Relaxed structures: P63/mmc La(0001) on I4/mmm Bi2O2Se(101)

4 cells of La(0001) on 2 of Bi2O2Se(101), with [11-20] along [010]; the film is strained by +3.6% and −1.3% in the plane and −1.3% along its normal. The learned potential PET-MAD placed the film on the substrate, for up to three pairs of terminations. DFT then relaxed up to 6 Å on each side of the interface, with the rest of the substrate held and the rest of the film rigid, and the same atoms of each slab alone.

The strained slab of P63/mmc La(0001) alone (La16), relaxed in r2SCAN+rVV10:
16
Lattice="3.8845 0 0 0 12.8263 0 0 0 21.6" pbc="T T F"
La 2.894 1.887 6.348
La 0.954 5.084 6.34
La 2.897 8.3 6.348
La 0.954 11.497 6.34
La 0.935 2.736 9.171
La 2.881 5.965 9.161
La 0.936 9.149 9.171
La 2.879 12.379 9.161
La 0.961 0.384 12.3
La 2.903 3.591 12.3
La 0.961 6.797 12.3
La 2.903 10.004 12.3
La 2.899 1.51 15.048
La 0.957 4.717 15.048
La 2.899 7.923 15.048
La 0.957 11.13 15.048
